Relaxed structures from a DFT study of the aqueous cleavage of the In-O bond of In(OH)2(H2O)-OSn(OH)3 (a cluster model of an oxide of In, Ga, Zn or Sn, such as IGZO or ITO) by H3PO4; 3 further explicit waters

They can include metastable forms and fragments. Learned potentials proposed many of the starting structures.

The reactants' complex (16 H, 1 In, 14 O, 1 P and 1 Sn atoms, singlet), relaxed in B3LYP-D4 in a continuum of water:
33
pbc="F F F"
O -1.351 -1.699 -0.928
Sn -1.934 -0.658 0.753
O -0.374 -1.511 1.718
O -3.726 -1.541 0.674
O -1.538 1.074 -0.317
In 0.34 1.633 -1.313
O 0.031 3.498 -2.045
O 1.366 1.452 0.587
O 2.439 1.376 -2.097
O 2.369 -1.241 -1.917
P 2.243 -2.136 -0.692
O 0.943 -3.052 -0.829
O 1.912 -1.194 0.571
O 3.413 -3.014 -0.399
O -0.056 1.925 2.742
O -2.367 0.628 2.291
O 0.045 -0.159 -2.496
H -2.081 -2.209 -1.313
H -0.301 -1.165 2.623
H -4.319 -1.171 1.349
H -0.891 3.761 -1.896
H 0.798 1.625 1.406
H 2.641 0.399 -1.986
H 3.101 1.859 -1.576
H 1.7 0.52 0.65
H 0.068 -2.562 -0.877
H 1.026 -1.384 1.039
H -0.237 2.872 2.845
H -0.948 1.491 2.647
H -1.876 1.841 0.178
H -2.741 0.167 3.058
H -0.605 -0.758 -2.01
H 0.91 -0.667 -2.438

The products' complex (16 H, 1 In, 14 O, 1 P and 1 Sn atoms, singlet), relaxed in B3LYP-D4 in a continuum of water:
33
pbc="F F F"
O -2.126 -1.531 -0.689
Sn -0.057 -2.147 -0.149
O -0.527 -4.069 -0.333
O 1.908 -2.419 0.336
O -0.482 -1.326 1.64
In 1.658 1.482 0.887
O 3.134 -0.118 0.415
O 1.328 0.191 2.645
O 2.978 2.975 1.298
O -2.343 0.555 0.843
P -1.644 1.831 0.394
O -0.351 2.076 1.212
O -2.614 3.079 0.733
O -1.386 1.94 -1.098
O -1.779 -0.057 -2.862
O 0.604 -1.204 -1.795
O 1.182 1.324 -1.25
H -2.155 -1.152 -1.612
H -1.477 -4.182 -0.501
H 2.021 -2.864 1.191
H 2.694 -1.035 0.377
H 2.117 -0.309 2.911
H -1.718 0.75 -2.283
H 2.497 3.787 1.516
H 0.638 -0.495 2.335
H -1.201 -0.654 1.548
H -2.346 -0.725 -0.113
H 3.568 0.012 -0.444
H -2.934 3.083 1.65
H -2.397 0.151 -3.578
H -0.127 -0.956 -2.397
H 0.238 1.655 -1.342
H 1.099 0.351 -1.485

An intermediate (16 H, 1 In, 14 O, 1 P and 1 Sn atoms, singlet), relaxed in B3LYP-D4 in a continuum of water:
33
pbc="F F F"
O 1.536 4.049 1.038
Sn 1.256 2.046 0.856
O 2.136 1.639 2.61
O -0.756 2.355 0.685
O 0.812 0.022 0.554
In -0.354 -0.757 -1.098
O 1.35 -0.092 -2.351
O -1.315 -1.477 -2.991
O 0.537 -2.77 -0.967
O -2.509 0.578 1.775
P -2.124 -0.988 1.651
O -1.985 -1.283 0.121
O -3.267 -1.751 2.253
O -0.761 -1.177 2.327
O 0.611 -3.33 1.568
O 2.275 1.85 -0.886
O -1.374 1.177 -1.58
H 2.427 4.251 1.364
H 2.165 0.681 2.767
H -1.005 3.28 0.845
H 1.763 0.712 -1.891
H -1.382 -2.446 -3.052
H 0.603 -3.057 0.007
H 1.435 -2.815 -1.334
H -2.217 -1.14 -3.13
H 0.365 -0.379 1.353
H -1.833 1.206 1.405
H 1.098 0.192 -3.244
H 0.065 -2.566 1.916
H 0.117 -4.13 1.8
H 2.542 2.708 -1.253
H -1.233 1.769 -0.78
H -0.978 1.642 -2.336
